Relaxed structures: P21/m Nb2Se3(10-1) on Pnnm Pd2B(010)

4 cells of Nb2Se3(10-1) on 9 of Pd2B(010), with [1-11] along [103]; the film is strained by +0.1% and −3.7% in the plane and +1.4% along its normal. The learned potential PET-MAD placed the film on the substrate, for up to three pairs of terminations. DFT then relaxed up to 6 Å on each side of the interface, with the rest of the substrate held and the rest of the film rigid, and the same atoms of each slab alone.

The interface (45 B, 32 Nb, 90 Pd and 48 Se atoms), relaxed in r2SCAN+rVV10:
215
Lattice="9.4103 4.7016 0 -9.4103 9.4032 0 0 0 38.4" pbc="T T F"
Pd -1.571 3.557 7.584
Pd 1.566 3.557 7.584
Pd 4.703 3.557 7.584
Pd -7.844 8.259 7.584
Pd -4.707 8.259 7.584
Pd -1.571 8.259 7.584
Pd 1.566 8.259 7.584
Pd 4.703 8.259 7.584
Pd -1.571 12.96 7.584
B -0.002 0.017 8.206
B -3.138 4.719 8.206
B -0.002 4.719 8.206
B 3.135 4.719 8.206
B 6.272 4.719 8.206
B -6.275 9.42 8.206
B -3.138 9.42 8.206
B -0.002 9.42 8.206
B 3.135 9.42 8.206
Pd 1.567 1.192 8.965
Pd -4.707 5.894 8.965
Pd -1.57 5.894 8.965
Pd 1.567 5.894 8.965
Pd 4.704 5.894 8.965
Pd 7.841 5.894 8.965
Pd -4.707 10.595 8.965
Pd -1.57 10.595 8.965
Pd 1.567 10.595 8.965
Pd -3.138 3.529 10.025
Pd -0.001 3.529 10.025
Pd 3.136 3.529 10.025
Pd 6.273 3.529 10.025
Pd -6.274 8.231 10.025
Pd -3.138 8.231 10.025
Pd -0.001 8.231 10.025
Pd 3.136 8.231 10.025
Pd -0.001 12.932 10.025
B -1.571 2.343 10.767
B 1.565 2.343 10.767
B -4.708 7.045 10.767
B -1.571 7.045 10.767
B 1.565 7.045 10.767
B 4.702 7.045 10.767
B -4.708 11.747 10.767
B -1.571 11.747 10.767
B 1.565 11.747 10.767
Pd -0.002 1.194 11.574
Pd -3.139 5.896 11.574
Pd -0.002 5.896 11.574
Pd 3.135 5.896 11.574
Pd 6.271 5.896 11.574
Pd -6.276 10.597 11.574
Pd -3.139 10.597 11.574
Pd -0.002 10.597 11.574
Pd 3.135 10.597 11.574
Pd -1.568 3.541 12.539
Pd 1.568 3.541 12.539
Pd 4.705 3.54 12.539
Pd -7.842 8.242 12.539
Pd -4.705 8.242 12.539
Pd -1.568 8.242 12.539
Pd 1.568 8.242 12.539
Pd 4.705 8.242 12.539
Pd -1.568 12.944 12.539
B 0 0 13.337
B -3.137 4.702 13.337
B 0 4.702 13.337
B 3.137 4.702 13.337
B 6.274 4.702 13.337
B -6.274 9.403 13.337
B -3.137 9.403 13.337
B 0 9.403 13.337
B 3.137 9.403 13.337
Pd 1.571 1.149 14.118
Pd -1.571 5.85 14.135
Pd 1.565 5.85 14.138
Pd 4.709 5.854 14.135
Pd 1.577 10.549 14.148
Pd -4.704 10.555 14.114
Pd -1.566 10.555 14.126
Pd -4.702 5.841 14.158
Pd 7.844 5.846 14.152
Pd -3.128 3.515 15.101
Pd 0.002 3.497 15.085
Pd 3.13 3.496 15.077
Pd 6.284 3.523 15.09
Pd -6.253 8.193 15.099
Pd -3.138 8.168 15.093
Pd -0.015 8.192 15.087
Pd 3.135 8.216 15.097
Pd 0.021 12.918 15.097
B 1.564 2.316 15.86
B 4.704 2.35 15.851
B -1.569 2.36 15.897
B -4.692 7.022 15.918
B -1.584 7.014 15.902
B 1.566 7.059 15.883
B 4.713 7.074 15.88
B -1.555 11.757 15.876
B 1.592 11.768 15.902
Pd -3.148 10.584 16.615
Pd 0.024 10.607 16.649
Pd -0.014 1.209 16.71
Pd -0.003 5.912 16.706
Pd 3.154 5.92 16.678
Pd -6.267 10.584 16.66
Pd -3.142 5.902 16.812
Pd 6.268 5.959 16.761
Pd 3.145 10.62 16.759
Pd 1.58 3.509 17.617
Pd 4.736 3.56 17.599
Pd -1.562 13.039 17.601
Pd -1.576 3.463 17.729
Pd -4.729 8.155 17.729
Pd -1.557 8.199 17.678
Pd 4.683 8.239 17.693
Pd -7.87 8.258 17.702
Pd 1.56 8.258 17.657
B 0.005 4.644 18.379
B 3.145 4.652 18.371
B -6.296 9.39 18.432
B -3.143 9.374 18.357
B -0.006 9.411 18.412
B -0.002 0.012 18.488
B -3.151 4.601 18.526
B 6.298 4.702 18.459
B 3.123 9.385 18.477
Pd -1.592 10.624 18.928
Pd -4.699 10.553 19.029
Pd 1.586 5.78 19.103
Pd 1.568 1.159 19.203
Pd -1.565 5.743 19.213
Pd 4.693 5.736 19.231
Pd 1.563 10.541 19.174
Pd -4.719 5.735 19.343
Pd 7.885 5.777 19.348
Se 1.963 2.751 21.262
Se 5.378 3.807 21.293
Se 3.02 6.257 21.277
Se -2.747 7.478 21.262
Se 0.68 8.553 21.316
Se -0.364 5.149 21.408
Se -5.056 9.854 21.425
Se -1.667 10.902 21.367
Se 8.667 4.753 21.736
Se 6.34 7.153 21.66
Se 1.629 11.829 21.668
Se 3.971 9.489 21.756
Nb -0.538 2.596 22.12
Nb -2.904 4.976 22.105
Nb -5.262 7.321 22.136
Nb -7.626 9.653 22.091
Nb 3.995 2.582 23.024
Nb 1.793 4.834 23
Nb -0.687 7.271 23.028
Nb -2.949 9.523 23.044
Nb 4.644 5.45 23.149
Nb 2.303 7.846 23.17
Nb -0.043 10.144 23.19
Nb -2.415 12.551 23.178
Nb -0.152 0.691 24.23
Nb -2.476 3.039 24.208
Nb -4.832 5.385 24.241
Nb -7.182 7.726 24.224
Se 0.068 3.23 24.502
Se -2.29 5.578 24.495
Se -4.64 7.927 24.52
Se -7.014 10.276 24.483
Se 0.968 6.466 24.801
Se -3.76 11.184 24.81
Se 3.329 4.156 24.878
Se 4.358 7.511 24.936
Se -1.373 8.835 24.891
Se 6.685 5.167 24.951
Se 1.998 9.858 24.964
Se -0.352 12.22 24.95
Se 0.006 0.82 27.231
Se -2.347 3.171 27.231
Se -4.7 5.521 27.231
Se -7.052 7.872 27.231
Se 3.369 1.835 27.38
Se 1.016 4.186 27.38
Se -1.336 6.537 27.38
Se -3.689 8.887 27.38
Se 4.27 5.079 27.643
Se 1.917 7.43 27.643
Se -0.435 9.781 27.643
Se -2.788 12.131 27.643
Nb 6.817 5.274 27.915
Nb 4.464 7.625 27.915
Nb 2.111 9.976 27.915
Nb -0.241 12.327 27.915
Nb -0.308 2.859 29.065
Nb -2.661 5.21 29.065
Nb -5.014 7.561 29.065
Nb -7.366 9.911 29.065
Nb 2.584 3.404 29.218
Nb 0.232 5.755 29.218
Nb -2.121 8.106 29.218
Nb -4.474 10.457 29.218
Nb 4.897 5.715 29.977
Nb 2.545 8.066 29.977
Nb 0.192 10.417 29.977
Nb -2.161 12.768 29.977
Se 7.402 5.868 30.428
Se 5.05 8.219 30.428
Se 2.697 10.569 30.428
Se 0.344 12.92 30.428
Se 4.745 3.209 30.839
Se 2.393 5.56 30.839
Se 0.04 7.91 30.839
Se -2.312 10.261 30.839
Se 1.275 2.091 30.951
Se -1.078 4.441 30.951
Se -3.43 6.792 30.951
Se -5.783 9.143 30.951

The strained slab of P21/m Nb2Se3(10-1) alone (32 Nb and 48 Se atoms), relaxed in r2SCAN+rVV10:
80
Lattice="9.4103 4.7016 0 -9.4103 9.4032 0 0 0 23.04" pbc="T T F"
Se 1.967 2.643 6.71
Se 5.401 3.733 6.668
Se -0.386 4.995 6.709
Se 3.051 6.085 6.678
Se -2.738 7.345 6.71
Se 0.696 8.435 6.668
Se -5.091 9.697 6.709
Se -1.654 10.787 6.678
Se 8.726 4.704 7.21
Se 6.376 7.053 7.21
Se 4.021 9.405 7.21
Se 1.671 11.755 7.21
Nb -0.508 2.527 7.633
Nb -2.863 4.876 7.635
Nb -5.213 7.228 7.634
Nb -7.568 9.578 7.635
Nb 4.091 2.412 8.397
Nb 1.729 4.766 8.398
Nb -0.615 7.114 8.396
Nb -2.975 9.466 8.397
Nb 4.683 5.348 8.546
Nb 2.316 7.707 8.544
Nb -0.023 10.049 8.545
Nb -2.39 12.41 8.544
Nb -0.104 0.573 9.715
Nb -2.459 2.924 9.716
Nb -4.81 5.274 9.715
Nb -7.164 7.624 9.716
Se 0.102 3.132 9.992
Se -2.25 5.482 9.992
Se -4.603 7.833 9.992
Se -6.955 10.184 9.992
Se 3.341 4.018 10.216
Se 0.989 6.369 10.22
Se -1.364 8.72 10.216
Se -3.716 11.07 10.22
Se 6.712 5.04 10.371
Se 4.359 7.391 10.37
Se 2.007 9.742 10.371
Se -0.346 12.093 10.37
Se 0.02 0.705 12.659
Se -2.333 3.056 12.659
Se -4.685 5.407 12.659
Se -7.038 7.758 12.659
Se 3.383 1.72 12.809
Se 1.031 4.071 12.809
Se -1.322 6.422 12.809
Se -3.675 8.773 12.809
Se 4.284 4.965 13.071
Se 1.932 7.315 13.071
Se -0.421 9.666 13.071
Se -2.774 12.017 13.071
Nb 6.831 5.16 13.344
Nb 4.478 7.511 13.344
Nb 2.126 9.862 13.344
Nb -0.227 12.213 13.344
Nb -0.294 2.744 14.493
Nb -2.647 5.095 14.493
Nb -4.999 7.446 14.493
Nb -7.352 9.797 14.493
Nb 2.599 3.29 14.646
Nb 0.246 5.641 14.646
Nb -2.107 7.992 14.646
Nb -4.459 10.342 14.646
Nb 4.912 5.601 15.405
Nb 2.559 7.952 15.405
Nb 0.206 10.302 15.405
Nb -2.146 12.653 15.405
Se 7.417 5.754 15.857
Se 5.064 8.104 15.857
Se 2.711 10.455 15.857
Se 0.359 12.806 15.857
Se 4.76 3.095 16.267
Se 2.407 5.445 16.267
Se 0.055 7.796 16.267
Se -2.298 10.147 16.267
Se 1.289 1.976 16.379
Se -1.063 4.327 16.379
Se -3.416 6.678 16.379
Se -5.768 9.029 16.379
